Relaxed structures: CuPd(110) on SiO2(0001) (quartz structure)

The metal film is strained to fit the substrate, and the learned potential PET-MAD placed it. DFT then relaxed the substrate's upper half and the film's two nearest planes, with the rest of the film rigid.

The strained film alone (20 Cu and 20 Pd atoms), relaxed in r2SCAN+rVV10:
40
Lattice="-2.4364 4.2199 0 -9.7456 -8.4399 0 0 0 33.8003" pbc="T T F"
Pd -4.024 -2.8 21.938
Cu -9.471 -8.148 22.033
Pd -10.845 -6.13 21.956
Cu -8.118 -5.788 22.03
Pd -9.258 -3.637 22.008
Cu -6.655 -3.343 21.988
Pd -7.716 -1.146 22.041
Cu -5.054 -0.584 22.049
Pd -2.339 -0.278 22.045
Cu -3.803 1.7 22.004
Cu -3.041 -1.732 24.045
Cu -9.85 -5.063 24.058
Pd -7.151 -4.626 24.117
Cu -8.358 -2.51 24.102
Pd -5.733 -2.069 24.072
Cu -6.867 0.083 24.096
Cu -1.505 0.961 24.101
Pd -2.84 3.011 24.06
Pd -8.58 -7.145 24.161
Pd -4.159 0.431 24.175
Pd -10.558 -6.295 26.217
Cu -7.878 -5.873 26.217
Cu -11.776 -4.185 26.217
Pd -9.096 -3.763 26.217
Cu -6.416 -3.341 26.217
Pd -3.736 -2.919 26.217
Pd -7.634 -1.231 26.217
Cu -4.954 -0.809 26.217
Pd -2.274 -0.387 26.217
Cu -3.492 1.723 26.217
Pd -8.609 -7.139 28.314
Cu -9.827 -5.029 28.314
Pd -7.147 -4.607 28.314
Cu -8.365 -2.497 28.314
Pd -5.685 -2.075 28.314
Cu -3.005 -1.653 28.314
Cu -6.903 0.035 28.314
Pd -4.223 0.457 28.314
Cu -1.543 0.879 28.314
Pd -2.762 2.989 28.314

The substrate's slab alone (54 O and 27 Si atoms), relaxed in r2SCAN+rVV10:
81
Lattice="-2.4364 4.2199 0 -9.7456 -8.4399 0 0 0 33.8003" pbc="T T F"
O -9.951 -4.5 5.5
O -7.515 -0.28 5.5
O -2.642 -0.28 5.5
O -7.899 -6.153 5.584
O -5.462 -1.933 5.584
O -3.026 2.287 5.584
O -9.962 -7.763 5.731
O -7.525 -3.543 5.731
O -5.089 0.677 5.731
Si -8.489 -4.767 6.125
Si -6.052 -0.547 6.125
Si -1.179 -0.547 6.125
Si -10.864 -3.343 6.151
Si -5.991 -3.343 6.151
Si -3.554 0.877 6.151
O -8.633 -4.883 7.739
O -6.196 -0.663 7.739
O -1.324 -0.663 7.739
O -10.732 -3.395 7.778
O -5.859 -3.395 7.778
O -3.423 0.825 7.778
Si -9.812 -4.351 8.711
Si -7.375 -0.131 8.711
Si -2.503 -0.131 8.711
O -10.775 -5.514 9.27
O -8.338 -1.294 9.27
O -3.466 -1.294 9.27
O -9.106 -3.663 9.984
O -4.233 -3.663 9.984
O -1.797 0.557 9.984
Si -8.447 -2.298 10.525
Si -3.575 -2.298 10.525
Si -1.138 1.922 10.525
O -9.405 -6.737 11.128
O -6.968 -2.517 11.128
O -4.532 1.703 11.128
O -6.96 -5.953 11.707
O -4.524 -1.733 11.707
O -2.087 2.487 11.707
Si -8.44 -6.179 12.306
Si -6.004 -1.959 12.306
Si -3.567 2.261 12.306
O -8.932 -4.77 12.927
O -6.495 -0.551 12.927
O -1.623 -0.55 12.927
O -8.433 -7.302 13.474
O -5.997 -3.083 13.474
O -3.561 1.138 13.474
Si -9.93 -4.238 14.089
Si -5.057 -4.238 14.089
Si -2.62 -0.018 14.089
O -10.777 -5.5 14.622
O -8.341 -1.28 14.622
O -3.468 -1.28 14.622
O -9.14 -3.632 15.357
O -4.267 -3.632 15.357
O -1.831 0.588 15.357
Si -8.599 -2.217 15.905
Si -3.726 -2.217 15.905
Si -1.29 2.003 15.905
O -9.749 -6.758 16.838
O -7.313 -2.538 16.838
O -4.877 1.682 16.838
O -7.207 -5.668 16.873
O -4.77 -1.448 16.873
O -2.334 2.772 16.873
Si -9.64 -6.838 18.464
Si -7.186 -5.491 18.487
Si -7.203 -2.618 18.464
Si -4.749 -1.271 18.486
Si -4.767 1.602 18.464
Si -2.313 2.949 18.487
O -11.482 -4.046 18.89
O -6.609 -4.046 18.89
O -4.173 0.174 18.89
O -8.683 -5.673 19.025
O -6.246 -1.453 19.025
O -3.81 2.767 19.025
O -8.662 -2.405 19.113
O -3.79 -2.405 19.113
O -1.353 1.815 19.113

The strained film alone (20 Cu and 20 Pd atoms), relaxed in r2SCAN+rVV10:
40
Lattice="-2.4364 4.2199 0 -9.7456 -8.4399 0 0 0 33.8003" pbc="T T F"
Cu -7.837 -5.919 21.311
Cu -11.736 -4.231 21.311
Cu -6.376 -3.387 21.311
Cu -4.914 -0.855 21.311
Cu -3.452 1.677 21.311
Pd -10.518 -6.341 21.358
Pd -9.056 -3.809 21.358
Pd -3.696 -2.965 21.358
Pd -7.594 -1.277 21.358
Pd -2.234 -0.433 21.358
Pd -8.568 -7.185 23.421
Cu -9.786 -5.075 23.436
Pd -7.106 -4.653 23.421
Cu -8.325 -2.543 23.436
Pd -5.644 -2.121 23.421
Cu -2.964 -1.699 23.436
Cu -6.863 -0.011 23.436
Pd -4.183 0.411 23.421
Cu -1.503 0.833 23.436
Pd -2.721 2.943 23.421
Pd -10.516 -6.341 25.541
Cu -7.836 -5.919 25.541
Cu -11.734 -4.231 25.541
Pd -9.054 -3.809 25.541
Cu -6.374 -3.387 25.541
Pd -3.694 -2.965 25.541
Pd -7.592 -1.277 25.541
Cu -4.912 -0.855 25.541
Pd -2.232 -0.433 25.541
Cu -3.45 1.677 25.541
Pd -8.567 -7.185 27.638
Cu -9.785 -5.075 27.638
Pd -7.105 -4.653 27.638
Cu -8.323 -2.543 27.638
Pd -5.643 -2.121 27.638
Cu -2.963 -1.699 27.638
Cu -6.861 -0.011 27.638
Pd -4.181 0.411 27.638
Cu -1.501 0.833 27.638
Pd -2.719 2.943 27.638
